Relaxed structures from a DFT study of an N vacancy near the interface of SiO2 on the polar faces of GaN

They can include metastable forms and reference structures, such as a clean host or a free molecule. Learned potentials proposed many of the starting structures, and made any amorphous part.

A periodic cell (Ga79H6N74O73Si33, charge -2, net moment 1 μB), relaxed in HSE06:
265
Lattice="11.4786 0 0 -0.4415 11.4701 0 0.483 -0.349 25.1699" pbc="T T T"
N 2.33 8.876 0.433
N 8.489 7.235 0.497
N 4.626 11.144 0.602
N 9.417 4.207 0.675
N 6.282 4.909 0.725
N 3.26 5.761 0.712
N 0.15 6.509 0.706
N 5.442 8.043 0.689
N 1.928 0.485 0.848
N 1.057 3.492 0.826
N 10.743 9.589 0.818
N 7.752 10.381 0.836
N 10.351 1.206 0.882
N 7.221 1.951 0.874
N 4.155 2.75 0.955
Ga 4.104 9.38 1.226
Ga 11.168 4.763 1.339
Ga 8.05 5.459 1.258
Ga 1.913 7.087 1.268
Ga 10.286 7.762 1.262
Ga 7.233 8.574 1.337
Ga 1.058 10.115 1.33
Ga 6.791 0.143 1.392
Ga 3.758 0.916 1.362
Ga 9.006 2.448 1.405
Ga 2.807 4.021 1.435
Ga 5.038 6.229 1.379
Ga 0.597 1.733 1.488
Ga 5.921 3.222 1.528
Ga 9.488 10.911 1.491
N 8.111 5.519 3.226
N 1.939 7.081 3.234
N 10.281 7.802 3.235
N 4.126 9.353 3.212
N 6.79 0.152 3.338
N 3.723 0.931 3.326
N 8.987 2.444 3.334
N 11.211 4.757 3.274
N 5.039 6.285 3.31
N 7.232 8.56 3.277
N 1.053 10.099 3.28
N 0.624 1.709 3.394
N 5.924 3.237 3.429
N 2.822 4.012 3.357
N 9.455 10.866 3.402
Ga 9.439 4.245 3.9
Ga 3.262 5.81 3.949
Ga 0.156 6.555 3.898
Ga 5.452 8.084 3.93
Ga 2.385 8.846 3.934
Ga 1.953 0.413 3.96
Ga 10.328 1.196 4.005
Ga 7.235 1.938 4.011
Ga 4.146 2.723 4.011
Ga 1.05 3.505 3.982
Ga 6.386 5.038 4.014
Ga 8.544 7.271 3.962
Ga 10.77 9.56 3.966
Ga 7.673 10.343 3.979
Ga 4.583 11.115 3.967
N 9.501 4.193 5.788
N 1.947 0.42 5.894
N 10.343 1.172 5.928
N 7.224 1.96 5.935
N 4.165 2.748 5.946
N 1.077 3.49 5.896
N 3.276 5.821 5.879
N 0.16 6.568 5.852
N 8.533 7.268 5.911
N 5.458 8.097 5.883
N 2.386 8.863 5.88
N 10.77 9.57 5.911
N 7.668 10.353 5.918
N 4.585 11.133 5.914
N 6.409 5.065 5.952
Ga 0.637 1.705 6.548
Ga 9.011 2.46 6.519
Ga 2.822 4.042 6.534
Ga 11.216 4.762 6.486
Ga 1.929 7.076 6.514
Ga 9.444 10.859 6.55
Ga 6.796 0.177 6.573
Ga 3.699 0.954 6.552
Ga 5.947 3.299 6.6
Ga 5.046 6.314 6.58
Ga 10.27 7.796 6.582
Ga 7.227 8.564 6.578
Ga 4.145 9.354 6.574
Ga 1.049 10.121 6.558
Ga 8.249 5.423 6.706
N 8.985 2.46 8.438
N 2.791 4.08 8.447
N 11.215 4.773 8.408
N 1.888 7.108 8.44
N 6.783 0.232 8.513
N 3.685 1.003 8.483
N 0.646 1.717 8.477
N 5.961 3.413 8.545
N 4.952 6.374 8.519
N 10.157 7.791 8.539
N 7.171 8.648 8.523
N 4.117 9.396 8.535
N 1.022 10.15 8.506
N 9.439 10.889 8.483
Ga 9.355 4.332 8.895
Ga 0.119 6.564 9.031
Ga 10.338 1.236 9.081
Ga 7.217 2.047 9.145
Ga 4.14 2.842 9.053
Ga 1.039 3.52 9.109
Ga 2.325 8.861 9.133
Ga 10.729 9.602 9.132
Ga 4.565 11.216 9.105
Ga 1.937 0.464 9.219
Ga 3.208 5.845 9.163
Ga 5.444 8.108 9.211
Ga 7.68 10.411 9.165
Ga 8.247 7.185 9.298
Ga 6.355 5.272 9.376
N 4.024 2.84 10.925
N 9.326 4.296 10.894
N 0.147 6.614 10.937
N 10.333 1.27 10.966
N 0.976 3.58 11.022
N 7.151 2.021 11.096
N 3.219 5.872 11.081
N 2.364 8.87 11.074
N 10.807 9.637 11.109
N 7.721 10.434 11.101
N 4.543 11.227 11.06
N 1.966 0.469 11.229
N 5.467 8.127 11.248
N 8.505 7.37 11.313
N 6.19 5.029 11.398
Ga 10.308 7.842 11.444
Ga 4.118 9.43 11.448
Ga 11.101 4.841 11.552
Ga 6.794 0.226 11.7
Ga 3.747 1.121 11.692
Ga 8.975 2.488 11.656
Ga 5.734 3.186 11.735
Ga 2.72 4.089 11.728
Ga 9.515 10.986 11.678
Ga 0.56 1.805 11.84
Ga 8.044 5.498 11.772
Ga 1.865 7.074 11.789
Ga 7.242 8.718 11.934
Ga 1.083 10.134 11.862
Ga 4.877 6.344 12.004
O 4.831 2.04 13.185
H 2.752 4.023 13.258
O 10.987 5.357 13.295
H 1.709 6.986 13.304
O 10.534 -0.186 13.383
O 8.932 1.946 13.408
O 6.027 11.25 13.403
O 8.347 5.126 13.507
O 1.359 9.679 13.605
O 7.35 9.01 13.732
O 4.679 6.428 13.835
Si 9.646 0.804 14.304
Si 9.738 5.301 14.28
Si 6.884 10.383 14.449
Si 4.868 2.387 14.783
O 6.018 3.546 14.897
Si 2.225 9.457 14.921
O 3.344 10.642 14.947
O 8.553 -0.179 15.017
O 3.029 8.059 15.049
Si 3.812 6.651 15.17
O 9.656 6.667 15.205
O 3.419 2.901 15.278
O 9.906 4.097 15.328
O 2.704 5.454 15.369
O 10.55 1.521 15.461
O 5.276 1.149 15.732
O 5.85 10.144 15.694
O 0.882 3.421 15.8
Si 2.397 3.968 15.933
Si 10.815 3.002 16.047
O 7.361 5.705 16.005
Si 4.538 11.042 15.961
Si 6.752 4.195 16.185
O 1.35 9.575 16.263
Si 8.548 6.785 16.363
O 4.703 6.705 16.577
O 8.173 8.357 16.619
O 7.809 3.141 16.795
O 10.365 9.854 16.901
O 5.585 4.361 17.305
O 2.64 4.013 17.515
Si 8.893 9.525 17.486
Si 0.372 9.581 17.505
O 4.043 10.783 17.481
O 10.295 3.021 17.613
O 7.918 10.794 17.732
O 9.099 6.318 17.822
Si 5.231 5.842 17.861
Si 8.742 3.026 18.117
O 0.459 8.161 18.312
O 0.816 10.78 18.524
O 6.581 6.322 18.679
O 8.416 1.668 18.917
Si 2.7 4.789 18.904
Si 4.721 -0.219 19.003
Si 7.856 0.165 19.03
O 4.045 5.7 18.956
Si 8.119 5.853 19.027
O 9.262 9.071 19.008
O 8.333 4.244 19.124
O 1.416 5.757 19.102
O 6.269 0.16 19.172
O 3.877 1.141 19.266
Si 0.943 7.235 19.55
O 2.742 3.596 19.981
O 3.858 10.028 19.997
Si 1.075 -0.216 20.066
O 2.229 7.933 20.232
Si 3.03 2.049 20.309
Si 9.33 10.004 20.335
O 1.579 1.293 20.373
O 8.587 6.527 20.417
O 8.003 10.914 20.366
O 10.552 11.06 20.421
O 11.204 7.036 20.621
Si 2.752 9.293 20.928
O 1.486 10.294 21.041
Si 9.743 7.28 21.261
O 9.471 8.865 21.452
O 3.93 2.165 21.646
O 5.362 0.047 22.338
O 3.213 8.897 22.436
Si 4.838 1.488 22.782
O 9.636 6.723 22.801
O 5.736 8.98 23.41
O 6.051 2.271 23.52
O 4.953 4.513 23.486
O 11.088 4.62 23.52
O 1.124 7.674 23.529
O 9.844 2.25 23.589
O 8.388 4.399 23.612
O 2.365 5.078 23.556
O 1.16 1.189 23.726
O 6.995 6.587 23.658
O 7.815 -0.235 23.797
O 4.303 6.94 23.809
Si 2.308 8.708 23.79
O 8.343 8.657 23.816
Ga 5.627 10.722 23.785
O 9.932 10.666 23.807
O 3.728 1.062 23.949
Ga 0.794 5.917 23.928
Si 8.547 7.075 23.938
O 1.702 10.222 23.867
Si 9.826 3.785 24.028
Ga 6.627 4.021 23.954
Ga 10.894 0.901 24.09
Si 3.813 5.411 24.092
Si 5.762 7.584 24.097
Si 8.473 10.186 24.243
Si 2.353 0.294 24.268
H 7.661 1.561 25.021
H 1.559 3.083 24.975
H 11.175 9.354 24.974
H 4.717 2.414 25.112

A periodic cell (Ga158H12N149O146Si66, charge +3), relaxed in HSE06:
531
Lattice="11.0371 11.4701 0 -11.9201 11.4701 0 0.483 -0.349 25.1699" pbc="T T T"
N -9.171 8.859 0.446
N 2.306 8.858 0.445
N -3.019 7.211 0.512
N -3.46 18.682 0.522
N -6.885 11.123 0.616
N 4.596 11.122 0.61
N -2.096 4.193 0.707
N 3.22 5.745 0.724
N 0.119 6.489 0.722
N -6.066 8.02 0.694
N 5.409 8.023 0.691
N -2.535 15.662 0.731
N 5.808 16.359 0.748
N 2.786 17.212 0.718
N -0.313 17.963 0.719
N -0.767 9.568 0.831
N -5.674 16.361 0.774
N -1.207 21.049 0.829
N -1.164 1.2 0.913
N 1.011 3.479 0.858
N -3.757 10.358 0.861
N 7.722 10.367 0.858
N -10.028 11.942 0.857
N 1.451 11.937 0.854
N -1.602 12.661 0.913
N -4.725 13.4 0.904
N 6.758 13.406 0.905
N 0.577 14.943 0.85
N -7.817 14.2 0.974
N 3.673 14.198 0.969
Ga -1.226 7.74 1.248
Ga -7.401 9.356 1.214
Ga 4.07 9.362 1.21
Ga -3.907 16.912 1.248
Ga -1.653 19.221 1.227
Ga -3.465 5.441 1.258
Ga 1.875 7.075 1.26
Ga -4.278 8.55 1.319
Ga 7.192 8.568 1.302
Ga -10.443 10.1 1.308
Ga 1.03 10.096 1.31
Ga 3.279 12.362 1.343
Ga -0.778 16.22 1.34
Ga 1.451 18.544 1.255
Ga -2.5 2.443 1.433
Ga 2.759 4.008 1.436
Ga -0.357 4.75 1.359
Ga 4.987 6.221 1.358
Ga -5.163 11.584 1.382
Ga 6.315 11.597 1.38
Ga -8.201 12.359 1.35
Ga -2.943 13.893 1.418
Ga 2.332 15.473 1.427
Ga 4.56 17.681 1.365
Ga 0.564 1.714 1.495
Ga -2.021 10.89 1.489
Ga 9.457 10.904 1.489
Ga 0.127 13.178 1.491
Ga -6.048 14.651 1.512
Ga 5.441 14.667 1.522
N -1.23 7.78 3.244
N -7.386 9.324 3.223
N 4.09 9.325 3.224
N 1.461 18.525 3.25
N -1.653 19.262 3.234
N -0.333 4.73 3.322
N -3.42 5.503 3.255
N -6.492 6.264 3.312
N 4.971 6.274 3.313
N 1.894 7.056 3.255
N -4.29 8.541 3.279
N 7.179 8.556 3.272
N -10.453 10.079 3.281
N 1.021 10.076 3.28
N 6.307 11.602 3.349
N -8.243 12.366 3.34
N 3.236 12.367 3.333
N -0.752 16.203 3.313
N -3.859 16.973 3.312
N 0.583 1.686 3.422
N -2.527 2.446 3.391
N 2.766 3.987 3.378
N -2.061 10.845 3.42
N 9.418 10.854 3.422
N -5.17 11.596 3.352
N 0.142 13.153 3.42
N -2.971 13.896 3.387
N -6.061 14.655 3.438
N 5.428 14.67 3.439
N 2.332 15.455 3.367
Ga 3.199 5.781 3.943
Ga 0.113 6.529 3.894
Ga -2.974 7.265 3.928
Ga -6.064 8.054 3.913
Ga 5.405 8.065 3.91
Ga -9.125 8.824 3.92
Ga 2.345 8.825 3.922
Ga -0.734 9.539 3.935
Ga -2.503 15.679 3.88
Ga -5.656 16.46 3.906
Ga 2.781 17.248 3.937
Ga -0.307 18.005 3.881
Ga -3.4 18.79 3.855
Ga -1.169 21.032 3.933
Ga -1.191 1.183 4.016
Ga 0.993 3.482 3.99
Ga -2.106 4.25 3.955
Ga -5.162 5.006 3.97
Ga -3.844 10.314 3.96
Ga 7.634 10.338 3.957
Ga -6.936 11.081 3.952
Ga 4.541 11.089 3.95
Ga 1.473 11.849 3.953
Ga -10.011 11.856 3.954
Ga -1.623 12.629 4.009
Ga -4.735 13.366 3.999
Ga 6.75 13.384 4
Ga -7.851 14.15 3.996
Ga 3.648 14.154 3.991
Ga 0.578 14.942 3.982
N 0.998 3.466 5.929
N -2.108 4.249 5.912
N -5.174 5.007 5.923
N 3.233 5.767 5.905
N 0.126 6.523 5.875
N -2.974 7.28 5.896
N 5.428 8.048 5.905
N -6.054 8.053 5.892
N -9.128 8.831 5.892
N 2.352 8.831 5.894
N -0.728 9.555 5.895
N -3.846 10.327 5.924
N 7.635 10.326 5.928
N -6.933 11.092 5.925
N 4.545 11.089 5.924
N -10.026 11.856 5.917
N 1.454 11.852 5.915
N 6.733 13.39 5.942
N 3.638 14.164 5.948
N 0.563 14.933 5.923
N -2.518 15.692 5.897
N -5.631 16.471 5.923
N 2.786 17.237 5.891
N -0.316 17.998 5.876
N -3.404 18.784 5.885
N -1.171 21.033 5.9
N -1.631 12.631 5.97
N 9.845 12.637 5.971
N -4.751 13.394 5.952
N -7.841 14.169 5.962
Ga -3.848 16.982 6.064
Ga 2.742 3.996 6.549
Ga -0.335 4.735 6.522
Ga 1.895 7.046 6.489
Ga -1.212 7.79 6.526
Ga 7.174 8.567 6.549
Ga -2.064 10.805 6.524
Ga 9.416 10.83 6.533
Ga -8.271 12.357 6.539
Ga 3.209 12.366 6.545
Ga 0.161 13.14 6.549
Ga -2.982 13.896 6.506
Ga 8.496 13.93 6.527
Ga -6.069 14.677 6.546
Ga 5.419 14.693 6.542
Ga 2.323 15.467 6.539
Ga -0.74 16.209 6.495
Ga 1.477 18.514 6.495
Ga -1.627 19.275 6.511
Ga 0.593 1.677 6.556
Ga -3.426 5.513 6.582
Ga -6.491 6.274 6.561
Ga 4.974 6.284 6.562
Ga -4.292 8.544 6.558
Ga -7.363 9.309 6.563
Ga 4.105 9.319 6.568
Ga 1.013 10.083 6.565
Ga -5.168 11.591 6.56
Ga 6.308 11.611 6.55
Ga 0.582 21.557 6.558
N 1.912 7.059 8.424
N -3.015 13.906 8.447
N 1.48 18.515 8.43
N 0.609 1.667 8.52
N 2.717 4.01 8.502
N -0.339 4.714 8.471
N -3.449 5.51 8.549
N 5 6.274 8.55
N -1.222 7.797 8.484
N -4.286 8.556 8.527
N 7.18 8.553 8.533
N -7.351 9.311 8.543
N 1.012 10.095 8.548
N -2.049 10.788 8.481
N 9.433 10.803 8.496
N -5.159 11.617 8.525
N 6.309 11.618 8.514
N -8.282 12.353 8.499
N 3.197 12.372 8.501
N 0.163 13.14 8.518
N 8.478 13.923 8.459
N -6.076 14.705 8.514
N 5.403 14.703 8.493
N 2.29 15.485 8.487
N -0.761 16.193 8.453
N 4.546 17.743 8.528
N -1.652 19.268 8.484
N 0.585 21.561 8.545
N 4.131 9.308 8.552
Ga 0.137 6.52 8.996
Ga -1.628 12.575 9.002
Ga 9.827 12.655 9.008
Ga -0.264 17.998 9.018
Ga -2.112 4.223 9.122
Ga 2.326 8.805 9.142
Ga -6.934 11.117 9.123
Ga 4.536 11.137 9.124
Ga 6.72 13.434 9.123
Ga -7.926 14.149 9.065
Ga 3.622 14.195 9.056
Ga 1.903 20.264 9.14
Ga 0.957 3.458 9.189
Ga 3.134 5.789 9.175
Ga -2.973 7.282 9.191
Ga -6.016 8.021 9.201
Ga 5.44 8.038 9.243
Ga -0.729 9.527 9.206
Ga -3.811 10.328 9.158
Ga 7.658 10.415 9.168
Ga -10.02 11.866 9.228
Ga 1.472 11.86 9.23
Ga -4.772 13.403 9.158
Ga 0.602 14.906 9.192
Ga -2.26 15.408 9.23
Ga 5.823 16.458 9.233
Ga 2.784 17.247 9.175
Ga -1.134 21.064 9.221
Ga -3.309 19.153 9.349
Ga -6.099 16.328 9.457
N 0.219 6.522 10.861
N -1.701 12.666 10.875
N 9.788 12.651 10.883
N -7.923 14.225 10.949
N 3.538 14.235 10.939
N -0.226 17.994 10.873
N -2.576 15.687 11.044
N -2.123 4.206 11.06
N 3.23 5.766 11.093
N 2.368 8.802 11.088
N -3.74 10.37 11.102
N 7.736 10.364 11.111
N -6.951 11.147 11.107
N 4.527 11.16 11.103
N -4.807 13.429 11.095
N 6.678 13.429 11.07
N 2.782 17.239 11.098
N 1.929 20.274 11.088
N 0.895 3.43 11.213
N -2.973 7.273 11.166
N -5.995 8.051 11.218
N 5.469 8.058 11.25
N -0.693 9.488 11.245
N 0.436 14.9 11.203
N 5.772 16.426 11.244
N -3.413 18.757 11.189
N -9.999 11.877 11.279
N 1.483 11.882 11.281
N -5.747 16.413 11.322
N -1.136 20.953 11.257
Ga -7.35 9.332 11.476
Ga 4.106 9.365 11.492
Ga -0.385 4.848 11.609
Ga -0.79 16.331 11.639
Ga 0.423 1.574 11.709
Ga -1.14 7.591 11.676
Ga -1.947 10.903 11.673
Ga 9.534 10.92 11.691
Ga -5.127 11.606 11.695
Ga 6.346 11.647 11.705
Ga -8.188 12.503 11.74
Ga 3.302 12.531 11.747
Ga -0.017 13.031 11.717
Ga -3.019 13.855 11.685
Ga 8.475 13.891 11.655
Ga 5.274 14.596 11.723
Ga -1.536 19.068 11.736
Ga 2.706 3.995 11.792
Ga -3.462 5.451 11.764
Ga 1.875 7.006 11.781
Ga -6.219 14.533 11.821
Ga 2.281 15.473 11.789
Ga -3.921 16.927 11.753
Ga 1.47 18.478 11.787
Ga -4.209 8.616 11.882
Ga 7.225 8.657 11.933
Ga -10.375 10.039 11.934
Ga 1.087 10.038 11.926
Ga 4.859 6.306 12.031
Ga 4.479 17.737 11.961
O -0.864 6.058 13.047
O -1.323 17.528 13.053
O -0.955 11.835 13.156
O 10.516 11.812 13.172
O -7.072 13.511 13.232
O 4.432 13.522 13.195
H 2.772 3.952 13.318
H 1.695 6.914 13.296
H 2.246 15.396 13.315
H 1.191 18.411 13.291
O 6.187 11.256 13.423
O -5.256 11.354 13.441
O 8.484 13.446 13.407
O -2.954 13.499 13.44
O -3.298 5.315 13.548
O -3.741 16.761 13.522
O 7.416 8.932 13.706
O -4.085 8.973 13.661
O -10.001 9.777 13.67
O 1.481 9.767 13.66
O 4.788 6.404 13.831
O 4.344 17.855 13.775
Si -1.884 5.586 14.246
Si 9.377 12.408 14.248
Si -2.079 12.417 14.254
Si -2.343 17.047 14.257
Si -4.401 10.385 14.396
Si 7.071 10.359 14.419
O -2.963 11.136 14.711
O 8.497 11.124 14.721
Si -6.989 13.892 14.848
Si 4.504 13.897 14.809
O -1.338 4.248 14.938
O 3.119 8.065 14.94
O -5.883 15.097 14.885
O 5.608 15.1 14.874
O -1.784 15.721 14.945
O 2.705 19.537 14.895
Si -9.095 9.488 14.962
Si 2.371 9.497 14.964
O -7.925 10.624 14.977
O 3.553 10.617 14.964
Si 3.487 18.14 15.118
Si 3.902 6.674 15.165
O 2.805 5.473 15.319
O -1.864 6.824 15.28
O -8.44 14.381 15.343
O 3.05 14.383 15.312
O 2.377 16.95 15.302
O -2.335 18.3 15.265
O -0.903 1.69 15.451
O -1.318 13.161 15.458
O 0.964 3.507 15.693
O -5.364 10.264 15.7
O 6.104 10.253 15.719
O 4.97 12.662 15.721
O 0.531 14.997 15.672
O -6.513 12.664 15.757
Si -0.603 3.213 15.936
Si -1.026 14.687 15.938
Si 2.047 15.498 15.929
Si 2.47 4.023 15.953
O -4.105 5.824 16.027
Si -6.741 11.071 15.996
Si 4.729 11.078 15.987
O -4.564 17.3 16.011
Si -5.161 15.778 16.179
Si 6.327 15.775 16.169
O 1.511 9.598 16.307
O 1.083 21.026 16.308
Si -3.427 18.407 16.448
O -6.695 6.781 16.525
Si -2.965 6.93 16.451
O 4.76 6.777 16.568
O -3.296 8.505 16.674
O 8.175 8.511 16.672
O -4.028 14.767 16.706
O 7.444 14.751 16.709
O -0.993 9.856 16.858
O -1.427 21.31 16.857
O -6.313 15.909 17.308
O 5.167 15.912 17.293
O -1.151 3.352 17.464
O 2.613 4.126 17.529
Si -2.464 9.634 17.505
Si 0.475 9.589 17.52
Si 9.02 9.634 17.505
O -7.23 10.79 17.503
O 4.229 10.809 17.494
O -1.584 14.828 17.462
O 2.177 15.584 17.509
Si 0.043 21.044 17.519
O -3.378 10.955 17.687
O 8.118 10.961 17.687
Si 4.822 17.403 17.849
Si 5.255 5.923 17.882
O -2.368 6.448 17.87
O -2.821 17.912 17.857
Si -3.109 14.665 18.049
Si -2.676 3.193 18.052
O 0.531 8.158 18.295
O 0.087 19.621 18.308
O -10.59 10.782 18.534
O 0.878 10.788 18.546
O -4.882 6.422 18.677
O 6.599 6.414 18.689
O -3.347 13.277 18.811
O 8.129 13.278 18.825
Si 2.734 4.858 18.946
O 4.059 5.8 18.948
Si 2.304 16.328 18.919
O 3.612 17.291 18.904
O -2.091 9.199 19.023
O 9.378 9.185 19.022
Si -7.037 11.279 19.037
Si 4.44 11.281 19.03
Si -3.91 11.776 18.995
Si 7.571 11.776 18.995
O -3.141 4.349 19.095
Si -3.354 5.957 19.064
O 5.983 11.725 19.142
O -3.571 15.817 19.098
Si -3.79 17.423 19.066
O 1.452 5.797 19.227
O -5.497 11.735 19.159
O 1.011 17.254 19.211
O -7.926 12.612 19.292
O 3.556 12.613 19.299
Si 0.982 7.3 19.598
Si 0.552 18.754 19.599
O 2.475 15.115 19.948
O 2.888 3.635 19.965
O -7.448 10.033 20.013
O 4.035 10.03 20.004
Si -10.73 11.312 20.066
Si 0.749 11.329 20.073
O 2.256 8.047 20.249
O 1.832 19.493 20.245
O 1.649 1.376 20.295
O -3.319 11.087 20.341
O 8.151 11.073 20.341
O 1.2 12.869 20.282
Si -8.797 13.551 20.294
Si 2.683 13.56 20.29
Si -2.045 10.104 20.373
Si 9.429 10.096 20.368
O -2.889 6.613 20.454
O -0.777 11.088 20.525
O 10.695 11.084 20.502
O -3.316 18.079 20.452
O -0.26 7.148 20.646
O -0.687 18.602 20.656
Si -8.607 9.356 20.935
Si 2.873 9.372 20.937
O -9.801 10.436 21.048
O 1.699 10.474 21.055
Si -1.723 7.364 21.29
Si -2.152 18.829 21.292
O -2.026 8.945 21.484
O -2.455 20.409 21.483
O -7.961 13.659 21.673
O 3.501 13.66 21.679
O -6.556 11.523 22.343
O 4.918 11.523 22.335
O -8.231 8.924 22.464
O 3.247 8.931 22.466
O -1.827 6.756 22.817
Si -7.085 12.955 22.808
Si 4.386 12.953 22.805
O -2.266 18.22 22.819
O -5.75 8.963 23.421
O 5.737 8.963 23.416
O 4.936 4.497 23.517
O 1.136 7.644 23.524
O 4.496 15.968 23.498
O 0.692 19.122 23.528
O -1.695 2.233 23.631
O -3.108 4.424 23.65
O -0.414 4.595 23.552
O 2.336 5.039 23.572
O -5.879 13.724 23.585
O 5.589 13.719 23.585
O -0.852 16.066 23.576
O 1.899 16.509 23.567
O -4.506 6.564 23.661
O 6.973 6.563 23.664
O -2.14 13.704 23.655
O -3.547 15.903 23.683
O 1.127 1.186 23.753
O 4.272 6.923 23.815
Si 2.299 8.699 23.776
O -1.568 10.646 23.849
Ga -5.871 10.702 23.776
Ga 5.609 10.705 23.768
O -4.128 11.226 23.838
O 7.353 11.223 23.826
O 0.684 12.656 23.752
O 3.831 18.394 23.818
Si 1.864 20.171 23.778
Ga 0.771 5.896 23.922
Si -2.952 7.046 23.937
O -3.169 8.633 23.851
O 8.32 8.631 23.86
O -9.814 10.2 23.888
O 1.65 10.195 23.887
O 9.916 10.649 23.851
Ga 0.342 17.371 23.916
Si -3.391 18.515 23.937
Si -1.682 3.773 24.049
O -8.211 12.507 23.959
O 3.265 12.494 23.958
Ga -5.312 15.479 23.962
Ga 6.168 15.48 23.956
Ga -0.619 0.895 24.098
Si 3.78 5.392 24.092
Si -5.739 7.561 24.09
Si 5.737 7.563 24.085
Ga -1.06 12.355 24.096
Si -2.12 15.243 24.066
Si 3.347 16.86 24.087
Si -3.034 10.164 24.258
Si 8.45 10.169 24.255
Si 1.878 11.744 24.261
Si -9.597 11.75 24.264
H 1.505 3.076 25.006
H -0.34 9.341 24.986
H -4.274 13.009 25.049
H 1.074 14.533 24.998
H -0.78 20.832 24.984
H 7.212 13.025 25.05
H -7.262 13.865 25.128
H 4.246 13.866 25.124
